Relaxed surfaces of Si2BP (I-42d)

Miller indices refer to the conventional cell with roughly a = 5.0 Å, c = 9.9 Å. A slab's termination, or an adsorbate's site, needn't be the most stable one. Unless it was free, the lattice is the bulk crystal's, which may come from another functional.

A (102) slab (10 B, 10 P and 20 Si atoms), relaxed in RPBE:
40
Lattice="5.0161 0 0 0 14.1388 0 0 0 21.1372" pbc="T T F"
P 2.636 1.724 6.821
P 2.58 12.374 6.828
Si 1.338 3.586 7.001
Si 1.597 7.111 7.175
B 2.248 5.293 7.273
B 2.34 8.884 7.278
Si 1.41 10.557 7.528
Si 1.426 0.012 7.579
Si 3.786 9.049 8.603
P 4.95 7.073 8.681
P 4.968 3.492 8.791
Si 3.504 5.286 8.799
B 4.954 10.666 8.826
Si 3.92 12.391 8.755
Si 3.67 1.567 8.941
B 4.951 14.133 8.877
Si 1.221 0.156 10.49
P 2.496 8.818 10.544
B 2.461 1.758 10.58
Si 1.453 3.522 10.569
B 2.461 5.287 10.558
Si 1.221 6.889 10.647
Si 1.004 10.592 10.569
P 2.496 12.366 10.593
Si 3.67 5.478 12.196
Si 3.504 1.759 12.338
P 4.968 3.553 12.346
B 4.951 7.051 12.261
B 4.954 10.518 12.311
Si 3.92 8.793 12.382
Si 3.786 12.135 12.534
P 4.95 14.111 12.456
Si 1.426 7.033 13.558
Si 1.41 10.627 13.609
B 2.248 1.752 13.865
B 2.34 12.3 13.86
Si 1.597 14.072 13.962
Si 1.338 3.459 14.136
P 2.636 5.321 14.317
P 2.58 8.809 14.309

A (102) slab with C added as an adsorbate (10 B, 1 C, 10 P and 20 Si atoms), relaxed in RPBE with the first 24 atoms held:
41
Lattice="5.0161 0 0 0 14.1388 0 0 0 21.1372" pbc="T T F"
P 2.643 1.728 5.572
P 2.58 12.371 5.566
Si 1.301 3.579 5.678
Si 1.596 7.105 5.946
B 2.344 8.88 6.015
B 2.227 5.275 6.05
Si 1.427 0.014 6.309
Si 1.416 10.553 6.274
Si 3.776 9.044 7.359
P 4.986 3.5 7.528
P 4.951 7.071 7.465
Si 3.922 12.388 7.493
Si 3.509 5.281 7.563
B 4.953 10.659 7.57
B 4.954 14.132 7.608
Si 3.682 1.577 7.679
Si 1.228 0.157 9.216
B 2.467 1.76 9.315
Si 1.453 3.522 9.319
B 2.467 5.285 9.322
P 2.495 8.82 9.306
Si 0.999 10.592 9.319
P 2.495 12.364 9.331
Si 1.228 6.888 9.421
Si 3.514 1.726 11.018
Si 3.683 5.458 10.962
B 4.946 7.045 11.041
P 4.962 3.528 11.084
B 4.951 10.543 11.101
Si 3.921 8.802 11.152
P 4.97 14.099 11.152
Si 3.751 12.146 11.311
Si 1.398 7.039 12.359
Si 1.401 10.706 12.432
C 2.472 1.764 12.531
B 2.364 12.37 12.706
Si 1.406 3.393 12.833
Si 1.486 14.127 12.855
P 2.657 5.288 13.089
P 2.577 8.823 13.066
B 1.573 1.699 13.729

A (102) slab with C added as an adsorbate (10 B, 1 C, 10 P and 20 Si atoms), relaxed in RPBE with the first 24 atoms held:
41
Lattice="5.0161 0 0 0 14.1388 0 0 0 21.1372" pbc="T T F"
P 2.643 1.728 5.572
P 2.58 12.371 5.566
Si 1.301 3.579 5.678
Si 1.596 7.105 5.946
B 2.344 8.88 6.015
B 2.227 5.275 6.05
Si 1.427 0.014 6.309
Si 1.416 10.553 6.274
Si 3.776 9.044 7.359
P 4.986 3.5 7.528
P 4.951 7.071 7.465
Si 3.922 12.388 7.493
Si 3.509 5.281 7.563
B 4.953 10.659 7.57
B 4.954 14.132 7.608
Si 3.682 1.577 7.679
Si 1.228 0.157 9.216
B 2.467 1.76 9.315
Si 1.453 3.522 9.319
B 2.467 5.285 9.322
P 2.495 8.82 9.306
Si 0.999 10.592 9.319
P 2.495 12.364 9.331
Si 1.228 6.888 9.421
Si 3.689 5.476 10.967
B 4.962 7.071 11.038
Si 3.538 1.763 11.066
P 4.99 3.536 11.138
Si 3.937 8.824 11.146
B 4.987 10.559 11.08
P 4.97 14.108 11.133
Si 3.766 12.142 11.21
Si 1.428 7.062 12.352
C 2.494 12.331 12.52
B 2.232 1.707 12.569
Si 1.286 10.678 12.592
Si 1.48 14.024 12.843
Si 1.29 3.413 13.011
P 2.631 5.312 13.052
P 2.609 8.858 13.082
B 1.526 12.274 13.66

A (102) slab with C added as an adsorbate (10 B, 1 C, 10 P and 20 Si atoms), relaxed in RPBE with the first 24 atoms held:
41
Lattice="5.0161 0 0 0 14.1388 0 0 0 21.1372" pbc="T T F"
P 2.643 1.728 5.572
P 2.58 12.371 5.566
Si 1.301 3.579 5.678
Si 1.596 7.105 5.946
B 2.344 8.88 6.015
B 2.227 5.275 6.05
Si 1.427 0.014 6.309
Si 1.416 10.553 6.274
Si 3.776 9.044 7.359
P 4.986 3.5 7.528
P 4.951 7.071 7.465
Si 3.922 12.388 7.493
Si 3.509 5.281 7.563
B 4.953 10.659 7.57
B 4.954 14.132 7.608
Si 3.682 1.577 7.679
Si 1.228 0.157 9.216
B 2.467 1.76 9.315
Si 1.453 3.522 9.319
B 2.467 5.285 9.322
P 2.495 8.82 9.306
Si 0.999 10.592 9.319
P 2.495 12.364 9.331
Si 1.228 6.888 9.421
Si 3.686 5.465 10.968
B 4.954 7.057 11.043
Si 3.481 1.709 11.08
P 4.954 3.507 11.096
B 4.944 10.576 11.092
Si 3.938 8.822 11.155
P 0.016 14.107 11.204
Si 3.737 12.198 11.272
Si 1.432 7.028 12.339
C 1.495 14.082 12.269
Si 1.386 10.811 12.412
B 2.195 12.663 12.59
B 2.21 1.305 12.659
Si 1.461 3.209 12.745
P 2.622 5.204 13.059
P 2.573 8.895 13.051
Si 2.564 14.018 14.1

A (101) slab with C added as an adsorbate (8 B, 1 C, 8 P and 16 Si atoms), relaxed in RPBE with the first 19 atoms held:
33
Lattice="5.0161 0 0 0 11.1545 0 0 0 22.6806" pbc="T T F"
P 2.608 6.771 5.965
P 4.246 1.68 6.304
Si 1.71 8.888 6.316
Si 1.651 4.861 6.984
Si 3.571 10.61 7.038
B 2.696 3.008 7.234
B 4.969 9.07 7.259
Si 4.096 7.222 7.647
Si 1.236 1.635 7.79
B 0.094 5.466 8.22
B 2.335 0.021 8.543
Si 3.82 3.935 8.71
Si 1.17 9.603 8.859
P 2.48 7.754 9.421
P 0.005 2.201 9.629
Si 0.978 6.046 10.008
Si 3.486 0.566 10.173
P 2.513 4.411 10.551
P 4.988 10.013 10.76
Si 3.694 8.16 11.322
B 4.911 6.605 11.647
Si 1.331 2.67 11.652
B 2.512 1.041 11.915
Si 3.778 5.059 12.324
Si 1.537 10.521 12.509
B 2.493 8.754 12.901
Si 4.085 1.528 13.012
B 4.795 3.393 13.049
Si 1.023 7.366 13.15
C 1.178 3.862 13.269
P 2.035 5.263 13.839
Si 4.208 8.965 13.884
P 0.116 11.016 14.254

A (101) slab with C added as an adsorbate (8 B, 1 C, 8 P and 16 Si atoms), relaxed in RPBE with the first 19 atoms held:
33
Lattice="5.0161 0 0 0 11.1545 0 0 0 22.6806" pbc="T T F"
P 2.608 6.771 5.965
P 4.246 1.68 6.304
Si 1.71 8.888 6.316
Si 1.651 4.861 6.984
Si 3.571 10.61 7.038
B 2.696 3.008 7.234
B 4.969 9.07 7.259
Si 4.096 7.222 7.647
Si 1.236 1.635 7.79
B 0.094 5.466 8.22
B 2.335 0.021 8.543
Si 3.82 3.935 8.71
Si 1.17 9.603 8.859
P 2.48 7.754 9.421
P 0.005 2.201 9.629
Si 0.978 6.046 10.008
Si 3.486 0.566 10.173
P 2.513 4.411 10.551
P 4.988 10.013 10.76
Si 3.698 8.165 11.336
Si 1.251 2.608 11.486
B 4.943 6.597 11.68
B 2.549 1.122 11.925
Si 3.852 5.003 12.334
Si 1.564 10.573 12.516
Si 4.218 1.556 12.926
C 4.936 3.366 12.881
B 2.542 8.814 12.893
Si 1.089 7.411 13.143
B 1.012 4.143 13.489
Si 4.231 9.008 13.968
P 2.235 5.386 14.06
P 0.162 11.087 14.275

A (101) slab (8 B, 8 P and 16 Si atoms), relaxed in RPBE with the first 19 atoms held:
32
Lattice="5.0161 0 0 0 11.1545 0 0 0 22.6806" pbc="T T F"
P 2.608 6.771 5.965
P 4.246 1.68 6.304
Si 1.71 8.888 6.316
Si 1.651 4.861 6.984
Si 3.571 10.61 7.038
B 2.696 3.008 7.234
B 4.969 9.07 7.259
Si 4.096 7.222 7.647
Si 1.236 1.635 7.79
B 0.094 5.466 8.22
B 2.335 0.021 8.543
Si 3.82 3.935 8.71
Si 1.17 9.603 8.859
P 2.48 7.754 9.421
P 0.005 2.201 9.629
Si 0.978 6.046 10.008
Si 3.486 0.566 10.173
P 2.513 4.411 10.551
P 4.988 10.013 10.76
Si 3.679 8.162 11.32
Si 1.314 2.674 11.468
B 4.843 6.589 11.639
B 2.601 1.143 11.96
Si 3.745 4.974 12.391
Si 1.586 10.541 12.532
B 0.187 3.598 12.949
B 2.461 8.694 12.919
Si 1.063 7.155 13.142
Si 4.155 1.749 13.201
P 1.74 4.927 13.871
Si 4.217 8.873 13.864
P 0.097 10.989 14.213

A (110) slab with C added as an adsorbate (6 B, 1 C, 6 P and 12 Si atoms), relaxed in RPBE with the first 16 atoms held:
25
Lattice="6.1152 0 0 -2.0007 5.7787 0 0 0 22.9364" pbc="T T F"
P 1.194 5.775 5.562
B 4.987 2.927 5.924
Si -0.763 4.796 6.076
Si 3.231 2.168 6.263
Si 0.094 2.308 7.327
P 6.062 0.039 7.597
B 1.976 2.941 7.559
Si 1.884 4.966 7.664
Si 2.931 2.054 9.161
B 3.017 0.026 9.302
P 5.081 2.908 9.317
Si -0.917 5.212 9.54
Si 2.14 5.212 10.897
B 6.075 0.026 11.134
P 2.023 2.908 11.12
Si -0.126 2.054 11.275
P 3.018 0 12.844
Si -1.171 4.961 12.795
B 5.086 2.914 12.89
Si 3.19 2.288 13.002
C 2.072 2.912 14.322
Si 0.063 2.242 14.446
Si 2.159 4.878 14.611
P -1.841 5.722 14.891
B 1.228 3.411 15.453

A (110) slab with C added as an adsorbate (6 B, 1 C, 6 P and 12 Si atoms), relaxed in RPBE with the first 16 atoms held:
25
Lattice="6.1152 0 0 -2.0007 5.7787 0 0 0 22.9364" pbc="T T F"
P 1.194 5.775 5.562
B 4.987 2.927 5.924
Si -0.763 4.796 6.076
Si 3.231 2.168 6.263
Si 0.094 2.308 7.327
P 6.062 0.039 7.597
B 1.976 2.941 7.559
Si 1.884 4.966 7.664
Si 2.931 2.054 9.161
B 3.017 0.026 9.302
P 5.081 2.908 9.317
Si -0.917 5.212 9.54
Si 2.14 5.212 10.897
B 6.075 0.026 11.134
P 2.023 2.908 11.12
Si -0.126 2.054 11.275
Si -1.214 4.984 12.826
P 0.998 5.756 12.827
B -1.015 2.936 12.874
Si 3.239 2.249 12.951
B 2.07 2.832 14.385
Si 0.04 2.285 14.453
Si 2.079 4.873 14.623
P -1.932 5.763 14.958
C 1.133 3.476 15.339

A (110) slab (6 B, 6 P and 12 Si atoms), relaxed in RPBE with the first 16 atoms held:
24
Lattice="6.1152 0 0 -2.0007 5.7787 0 0 0 22.9364" pbc="T T F"
P 1.194 5.775 5.562
B 4.987 2.927 5.924
Si -0.763 4.796 6.076
Si 3.231 2.168 6.263
Si 0.094 2.308 7.327
P 6.062 0.039 7.597
B 1.976 2.941 7.559
Si 1.884 4.966 7.664
Si 2.931 2.054 9.161
B 3.017 0.026 9.302
P 5.081 2.908 9.317
Si -0.917 5.212 9.54
Si 2.14 5.212 10.897
B 6.075 0.026 11.134
P 2.023 2.908 11.12
Si -0.126 2.054 11.275
P 3 0.036 12.84
Si -1.178 4.964 12.774
B 5.029 2.939 12.876
Si 3.148 2.306 13.111
Si 0.169 2.166 14.172
Si 2.292 4.791 14.357
B 1.926 2.924 14.515
P -1.868 5.773 14.875

A (112) slab (8 B, 8 P and 16 Si atoms), relaxed in r2SCAN+rVV10 with the first 16 atoms held:
32
Lattice="6.0408 0 0 0 7.0109 0 0 0 23.1374" pbc="T T F"
Si 2.118 3.335 9.715
Si 5.138 5.429 9.715
Si 1.92 0.171 9.993
Si 4.94 1.582 9.993
B 0 0 10.568
B 3.02 1.753 10.568
P 0 3.505 10.568
P 3.02 5.258 10.568
Si 3.104 1.924 12.57
Si 0.084 6.84 12.57
Si 5.926 3.676 12.848
Si 2.906 5.087 12.848
P 4.007 0 13.423
P 0.986 1.753 13.423
B 4.007 3.505 13.423
B 0.986 5.258 13.423
Si 1.106 1.909 6.73
Si 4.127 6.855 6.73
Si 3.974 3.659 7.47
Si 0.954 5.105 7.47
P 2.05 0.032 7.708
P 5.07 1.72 7.708
B 2.044 3.484 7.653
B 5.064 5.28 7.653
Si 4.026 3.464 15.478
Si 1.005 5.3 15.478
Si 3.994 0.035 15.735
Si 0.974 1.718 15.735
B 5.01 1.764 15.855
B 1.99 7 15.855
P 2.023 3.542 16.534
P 5.043 5.221 16.534

A (100) slab (10 B, 10 P and 20 Si atoms), relaxed in r2SCAN+rVV10:
40
Lattice="4.9574 0 0 0 9.8393 0 0 0 26.1136" pbc="T T F"
Si 3.605 7.921 7.448
Si 1.972 6.152 7.492
P 2.564 9.823 7.924
P 4.382 3.137 7.995
B 2.878 4.529 8.247
B 0.329 7.203 8.164
Si 3.826 6.138 9.224
Si 1.338 3.634 9.275
Si 1.117 8.718 9.289
Si 3.705 1.38 9.419
B 4.954 0.101 10.468
B 2.397 2.443 10.547
P 2.507 7.437 10.622
P 0.083 4.938 10.686
Si 1.221 1.247 11.567
Si 3.441 3.686 11.789
Si 3.98 8.713 11.773
Si 1.257 6.234 12.124
P 2.479 0.048 13.057
P 0 2.472 13.057
B 2.479 4.935 13.057
B 0 7.502 13.057
Si 3.7 6.234 13.989
Si 1.517 3.686 14.325
Si 0.977 8.713 14.341
Si 3.737 1.247 14.547
P 4.875 4.938 15.427
P 2.451 7.437 15.491
B 0.003 0.101 15.645
B 2.56 2.443 15.567
Si 1.252 1.38 16.695
Si 3.62 3.634 16.838
Si 3.84 8.718 16.824
Si 1.132 6.138 16.89
B 2.08 4.529 17.866
B 4.628 7.203 17.949
P 0.575 3.137 18.118
P 2.393 9.823 18.19
Si 2.986 6.152 18.621
Si 1.353 7.921 18.665

A (001) slab (12 B, 12 P and 24 Si atoms), relaxed in r2SCAN+rVV10 with the first 16 atoms held:
48
Lattice="7.0109 0 0 0 7.0109 0 0 0 27.249" pbc="T T F"
B 0 0 11.78
P 3.505 0 11.78
P 0 3.505 11.78
B 3.505 3.505 11.78
Si 1.582 0.171 13.01
Si 1.924 3.335 13.01
Si 5.087 3.676 13.01
Si 5.429 6.84 13.01
B 1.753 1.753 14.239
P 5.258 1.753 14.239
P 1.753 5.258 14.239
B 5.258 5.258 14.239
Si 3.335 1.582 15.469
Si 0.171 1.924 15.469
Si 6.84 5.087 15.469
Si 3.676 5.429 15.469
P 0.044 0.751 6.753
P 3.462 2.754 6.754
B 3.479 0.903 7.32
B 0.026 2.603 7.319
Si 1.812 0.004 8.038
Si 1.693 3.5 8.038
Si 5.238 0.301 8.053
Si 5.279 3.206 8.053
B 1.753 5.257 9.134
P 5.258 5.259 9.136
P 1.753 1.752 9.491
B 5.259 1.754 9.461
Si 3.337 5.103 10.453
Si 0.168 5.413 10.453
Si 6.831 1.585 10.634
Si 3.685 1.921 10.633
B 3.499 0.005 16.667
P 3.508 3.499 16.74
B 7.002 3.508 16.667
P 0.004 7.004 16.739
Si 5.029 0.14 17.934
Si 5.483 3.32 17.946
Si 1.521 3.646 17.934
Si 1.979 6.831 17.946
B 5.239 1.748 19.184
P 1.817 1.754 19.218
B 1.729 5.258 19.181
P 5.319 5.255 19.217
Si 6.858 0.887 19.905
Si 3.348 4.395 19.902
Si 3.692 2.155 20.525
Si 0.181 5.656 20.527

A (114) slab (12 B, 12 P and 24 Si atoms), relaxed in r2SCAN+rVV10 with the first 16 atoms held:
48
Lattice="7.0109 0 0 3.5054 8.5647 0 0 0 24.9908" pbc="T T F"
Si 3.676 7.976 10.887
P 3.505 5.695 10.985
B 7.011 5.695 10.985
Si 6.84 7.697 11.083
Si 5.087 2.259 11.894
B 5.258 8.543 11.992
P 8.764 8.543 11.992
Si 1.924 1.979 12.09
Si 7.182 5.107 12.901
B 3.505 2.826 12.999
P 7.011 2.826 12.999
Si 3.335 4.827 13.097
Si 5.087 7.955 13.907
P 5.258 5.674 14.006
B 8.764 5.674 14.006
Si 8.934 7.675 14.104
P 7.782 2.793 6.972
Si 3.264 4.86 7.096
B 2.669 3.05 7.335
Si 7.24 4.868 7.473
Si 5.077 8.009 7.636
P 5.219 5.678 7.932
B 8.803 5.904 7.912
Si 8.93 7.756 8.413
B 0.071 0.025 8.942
Si 3.62 2.256 8.884
Si 6.924 2.018 9.021
P 6.925 8.552 8.951
B 5.275 2.823 9.911
Si 8.581 5.144 9.891
P 1.755 2.863 10.044
Si 5.438 4.822 10.059
Si 3.628 2.231 14.904
B 3.494 8.536 14.995
P 7.003 8.49 15.033
Si 6.842 1.967 15.135
B 5.25 2.822 16.017
Si 8.75 5.08 15.952
P 1.751 2.816 16.084
Si 5.282 4.833 16.165
B 7.015 5.739 16.638
Si 3.613 7.917 16.915
Si 6.962 7.637 17.245
P 3.496 5.659 17.288
Si 4.531 1.822 17.532
B 1.816 0.112 17.641
Si 2.27 1.958 18.145
P 8.834 8.47 18.267

A (111) slab (14 B, 14 P and 28 Si atoms), relaxed in r2SCAN+rVV10 with the first 21 atoms held:
56
Lattice="7.0109 0 0 -3.5054 10.445 0 0 0 25.0257" pbc="T T F"
Si -1.582 8.053 10.484
B 0 9.269 10.736
P 3.505 9.269 10.736
Si 3.676 5.262 10.988
Si -0.171 5.147 11.31
B -1.753 6.363 11.561
P 1.753 6.363 11.561
Si 1.582 2.357 11.813
Si 5.429 2.242 12.135
B 0 3.458 12.387
P 3.505 3.458 12.387
Si 0.171 9.896 12.639
Si 3.335 9.782 12.961
P 1.753 0.552 13.212
B 5.258 0.552 13.212
Si -1.924 6.991 13.464
Si 1.924 6.876 13.786
P 0 8.092 14.038
B 3.505 8.092 14.038
Si 0.171 4.086 14.29
Si 3.335 3.971 14.612
P 3.576 0.19 7.327
Si -1.834 9.483 7.445
Si 0.182 6.239 7.472
Si 1.838 9.264 7.548
B 3.474 10.272 7.644
P -1.69 7.402 8.199
B 1.664 7.444 8.187
Si 3.303 6.403 8.325
Si 5.1 3.474 8.398
B 3.511 4.603 9.031
Si 1.897 3.491 9.144
P -0.036 4.609 9.074
Si 0.14 0.725 9.362
Si 3.374 0.494 9.62
B 1.787 1.703 9.913
P 5.236 1.795 9.936
Si 1.581 8.166 10.151
P -1.745 5.217 14.907
B 1.757 5.183 14.871
Si 5.067 1.075 15.146
Si 1.9 1.071 15.418
P -0.024 2.227 15.663
B 3.489 2.217 15.657
Si 3.542 8.659 16.001
B -1.752 9.666 16.119
Si -0.025 8.677 16.276
P 1.79 9.934 16.744
Si 1.744 5.789 16.831
B 0.027 6.8 16.977
Si -1.717 5.846 17.217
Si 3.604 3.146 17.364
Si -0.085 3.264 17.618
P 3.458 7.083 17.616
B 5.228 4.02 17.913
P 1.831 4.07 18.4

A (213) slab (12 B, 12 P and 24 Si atoms), relaxed in r2SCAN+rVV10 with the first 18 atoms held:
48
Lattice="6.0408 0 0 2.0342 10.8969 0 0 0 24.791" pbc="T T F"
Si 5.926 2.951 10.534
P 0.986 0.944 10.584
Si 2.906 4.312 10.903
B 4.007 2.635 11.043
Si 6.124 6.077 11.094
B 0.986 4.327 11.502
Si 3.104 8.098 11.642
P 4.007 6.018 11.962
P 7.027 7.71 12.421
Si 5.926 9.717 12.37
Si 0.872 0.181 12.74
Si 4.09 1.946 12.93
B 4.007 9.401 12.88
B 4.993 0.196 13.339
Si 1.07 3.967 13.479
P 1.972 1.887 13.798
Si 3.892 5.586 14.207
P 4.993 3.579 14.257
Si 4.249 10.564 7.44
Si 5.128 1.453 7.51
B 2.354 10.883 7.527
Si 2.185 3.208 7.627
B 3.182 1.443 7.759
Si 5.14 5.503 7.762
P 6.068 3.378 8.261
P 3.074 5.014 8.714
Si 4.862 8.611 8.929
Si 1.878 6.978 8.955
B 5.974 6.83 9.082
Si 2.081 10.126 9.298
B 3.012 8.398 9.679
Si 3.136 1.313 9.814
P 6.014 10.12 10.177
Si 6.968 6.951 14.541
B 1.968 5.26 14.671
Si 4.12 8.81 14.789
B 5.062 7.058 15.069
Si 6.985 10.687 15.401
P 2.089 8.463 15.788
Si 1.883 1.444 16.07
B 5.927 1.313 16.23
P 4.966 10.306 16.351
Si 4.858 3.005 16.495
B 2.858 3.118 16.68
Si 1.852 4.871 16.655
Si 4.657 6.347 16.799
P 2.627 6.935 17.557
P 5.836 4.677 17.725

A (211) slab (10 B, 10 P and 20 Si atoms), relaxed in r2SCAN+rVV10 with the first 16 atoms held:
40
Lattice="6.0408 0 0 -0.0618 9.2541 0 0 0 24.0528" pbc="T T F"
Si 4.909 2.703 10.045
P 5.979 7.926 10.104
Si 3.861 8.78 10.269
B 4.993 4.62 10.645
Si 3.073 5.217 10.704
B 4.007 1.314 11.186
Si 2.087 1.781 11.561
P 2.959 7.262 11.726
Si 0.841 7.987 12.208
P 1.972 3.956 12.267
Si 5.895 4.81 12.432
B 0.986 0.65 12.808
Si 5.107 1.247 12.867
B 5.979 6.598 13.348
Si 4.059 7.065 13.724
P 4.993 3.292 13.889
P 5.163 6.631 7.318
Si 4.091 0.425 7.445
B 5.57 8.534 7.354
P 4.233 2.668 7.756
Si 3.114 6.731 8.175
Si 2.303 3.439 8.481
B 2.814 8.605 8.524
Si 0.974 9.134 8.53
B 1.981 5.301 8.945
Si 0.02 5.787 9.308
P 0.972 1.958 9.517
Si 2.888 3.997 14.414
P 3.922 9.244 14.371
Si 1.841 0.796 14.631
B 2.942 5.925 15.011
Si 1.017 6.554 15.09
B 1.876 2.628 15.507
Si 6.01 3.123 15.952
P 1.139 8.536 16.207
Si 4.254 6.502 16.375
Si 5.001 8.986 16.363
B 4.735 1.699 16.728
P 0.031 5.299 16.814
Si 3.011 2.352 17.125

A (001) slab (12 B, 12 P and 24 Si atoms), relaxed in r2SCAN+rVV10:
48
Lattice="4.9574 0 0 0 9.9149 0 0 0 28.4789" pbc="T T F"
Si 3.392 1.698 6.974
Si 2.193 3.715 7.316
P 4.335 6.752 7.904
P 0.224 2.676 8.046
B 2.863 5.366 8.233
B 2.818 0.304 8.259
Si 1.281 6.243 9.237
Si 3.456 8.523 9.16
Si 1.447 1.25 9.339
Si 3.61 3.686 9.4
B 2.322 7.492 10.487
P 4.888 9.864 10.465
B 2.48 2.481 10.58
P 0.018 4.978 10.641
Si 3.608 6.479 11.736
Si 3.691 1.439 11.772
Si 1.229 3.468 11.823
Si 1.159 8.457 11.777
B 4.924 2.453 13.003
P 2.432 4.976 13.018
B 4.871 7.454 12.998
P 2.428 9.909 13.012
Si 0.963 1.239 14.239
Si 3.911 3.708 14.224
Si 0.909 6.197 14.239
Si 3.911 8.685 14.255
B 4.924 0.026 15.475
P 2.428 2.484 15.467
B 4.871 4.94 15.481
P 2.432 7.417 15.461
Si 3.691 1.04 16.707
Si 1.159 3.937 16.702
Si 3.608 5.914 16.743
Si 1.229 8.925 16.656
P 0.018 7.415 17.838
B 2.48 9.913 17.898
P 4.888 2.529 18.013
B 2.322 4.902 17.992
Si 1.447 1.229 19.14
Si 3.61 8.708 19.079
Si 1.281 6.151 19.242
Si 3.456 3.871 19.319
B 2.818 2.174 20.22
B 2.863 7.028 20.246
P 0.224 9.718 20.433
P 4.335 5.642 20.575
Si 2.193 8.678 21.163
Si 3.392 0.78 21.505

A (112) slab (12 B, 12 P and 24 Si atoms), relaxed in r2SCAN+rVV10 with the first 16 atoms held:
48
Lattice="6.0408 0 0 0 7.0109 0 0 0 28.8471" pbc="T T F"
Si 3.104 1.924 12.57
Si 0.084 6.84 12.57
Si 5.926 3.676 12.848
Si 2.906 5.087 12.848
P 4.007 0 13.423
P 0.986 1.753 13.423
B 4.007 3.505 13.423
B 0.986 5.258 13.423
Si 4.09 3.335 15.425
Si 1.07 5.429 15.425
Si 3.892 0.171 15.703
Si 0.872 1.582 15.703
B 1.972 0 16.277
B 4.993 1.753 16.277
P 1.972 3.505 16.277
P 4.993 5.258 16.277
Si 1.102 1.908 6.724
Si 4.122 6.856 6.724
Si 3.97 3.66 7.465
Si 0.949 5.104 7.465
B 2.042 3.481 7.645
B 5.062 5.282 7.645
P 2.044 0.031 7.702
P 5.064 1.722 7.702
Si 2.132 3.325 9.704
Si 5.152 5.438 9.704
Si 1.903 0.173 9.983
Si 4.923 1.58 9.983
B 6.033 0.008 10.567
B 3.013 1.745 10.567
P 6.038 3.499 10.562
P 3.018 5.265 10.562
Si 5.083 1.936 18.284
Si 2.062 6.827 18.284
Si 1.849 3.685 18.564
Si 4.869 5.078 18.564
P 5.978 0 19.113
P 2.957 1.753 19.113
B 5.982 3.508 19.14
B 2.961 5.255 19.14
Si 5.99 3.469 21.197
Si 2.97 5.295 21.197
Si 5.962 0.034 21.427
Si 2.941 1.719 21.427
B 0.935 1.766 21.554
B 3.955 6.998 21.554
P 3.985 3.536 22.252
P 0.965 5.228 22.252

A (305) slab (36 B, 36 P and 72 Si atoms), relaxed in r2SCAN+rVV10:
144
Lattice="4.9574 0 0 0 38.5448 0 0 0 25.1093" pbc="T T F"
P 2.71 5.792 6.94
B 2.453 2.296 7.533
Si 3.633 16.342 7.483
B 4.555 21.777 7.537
P 4.128 25.684 7.485
Si 1.73 0.513 7.649
Si 3.887 19.948 7.566
Si 1.543 3.994 7.671
Si 1.817 7.711 7.69
P 0.051 14.486 7.718
Si 3.6 23.483 7.744
P 2.675 33.628 7.663
B 2.427 37.278 7.687
B 4.518 18.103 7.812
Si 1.6 35.578 7.884
P 4.939 10.918 8.064
P 2.634 30.144 8.064
Si 3.832 12.804 8.529
B 2.6 26.558 8.642
Si 1.465 31.984 8.56
B 0.123 7.618 8.709
Si 3.675 9.077 8.715
Si 4.088 5.87 8.759
Si 1.106 25.181 8.848
Si 1.58 28.282 8.812
Si 3.876 2.554 8.861
Si 1.023 21.836 8.877
B 0.105 4.151 8.987
B 2.121 23.448 9.009
P 0.064 0.605 9.13
P 2.271 19.935 9.123
Si 0.895 18.14 9.265
Si 3.561 37.388 9.281
P 2.375 16.378 9.379
P 0.032 35.575 9.458
B 2.38 12.883 9.837
Si 1.132 14.474 9.772
B 0.002 32.085 9.844
Si 3.714 33.666 9.771
Si 1.408 11.109 9.937
Si 4.004 30.309 9.93
B 0.067 28.57 10.157
Si 1.308 7.872 10.344
B 2.502 9.455 10.306
Si 3.673 27.068 10.313
P 2.61 5.993 10.575
Si 1.134 4.253 10.727
Si 3.239 23.526 10.734
P 4.81 25.194 10.714
P 2.597 2.483 10.798
P 4.736 21.782 10.804
B 4.8 18.276 10.984
B 2.55 37.508 11.035
Si 1.34 0.575 11.073
Si 3.85 16.516 11.137
Si 3.551 19.87 11.062
Si 1.545 35.755 11.189
B 2.507 33.999 11.344
Si 3.672 13.209 11.407
B 4.888 14.799 11.379
Si 1.272 32.416 11.411
P 2.505 30.51 11.726
P 0.015 11.35 11.765
Si 3.501 9.631 12.024
Si 0.961 28.817 11.986
P 0.019 7.865 12.213
P 2.392 27.082 12.214
B 0.101 4.361 12.466
Si 3.798 5.939 12.519
Si 1.101 18.559 12.519
B 2.289 23.608 12.505
B 0.101 0.855 12.644
Si 4.061 2.608 12.555
B 2.289 20.153 12.605
Si 1.26 21.88 12.555
Si 1.101 25.202 12.59
Si 3.798 37.822 12.591
P 2.392 16.679 12.895
P 0.019 35.896 12.897
Si 0.961 14.944 13.124
Si 3.501 34.13 13.085
P 0.015 32.411 13.344
P 2.505 13.251 13.383
Si 1.272 11.345 13.699
B 4.888 28.962 13.731
Si 3.672 30.552 13.702
B 2.507 9.762 13.765
Si 1.545 8.006 13.921
Si 1.34 4.641 14.037
Si 3.551 23.891 14.048
Si 3.85 27.245 13.972
B 2.55 6.253 14.074
B 4.8 25.484 14.126
P 2.597 2.733 14.311
P 4.736 21.979 14.306
Si 1.134 0.963 14.382
P 4.81 18.567 14.395
Si 3.239 20.235 14.376
P 2.61 37.768 14.534
Si 3.673 16.692 14.796
B 2.502 34.306 14.803
Si 1.308 35.889 14.765
B 0.067 15.191 14.952
Si 4.004 13.452 15.18
Si 1.408 32.652 15.172
Si 3.714 10.095 15.338
B 0.002 11.676 15.265
Si 1.132 29.287 15.337
B 2.38 30.878 15.272
P 0.032 8.186 15.651
P 2.375 27.383 15.73
Si 3.561 6.373 15.828
Si 0.895 25.621 15.845
P 0.064 4.611 15.979
P 2.271 23.826 15.986
B 0.105 1.066 16.122
B 2.121 20.313 16.101
Si 3.876 2.662 16.248
Si 1.023 21.925 16.232
Si 1.58 15.479 16.297
Si 1.106 18.58 16.262
Si 4.088 37.891 16.35
Si 3.675 34.684 16.394
B 0.123 36.143 16.401
Si 1.465 11.777 16.549
B 2.6 17.203 16.467
Si 3.832 30.957 16.581
P 2.634 13.617 17.045
P 4.939 32.843 17.045
Si 1.6 8.183 17.225
B 4.518 25.657 17.297
Si 1.543 1.222 17.439
B 2.427 6.482 17.422
P 2.675 10.133 17.446
Si 3.6 20.278 17.365
P 0.051 29.275 17.392
Si 1.817 36.05 17.42
Si 1.73 4.703 17.46
Si 3.887 23.813 17.543
B 2.453 2.92 17.576
P 4.128 18.077 17.624
B 4.555 21.984 17.573
Si 3.633 27.419 17.626
P 2.71 37.969 18.169
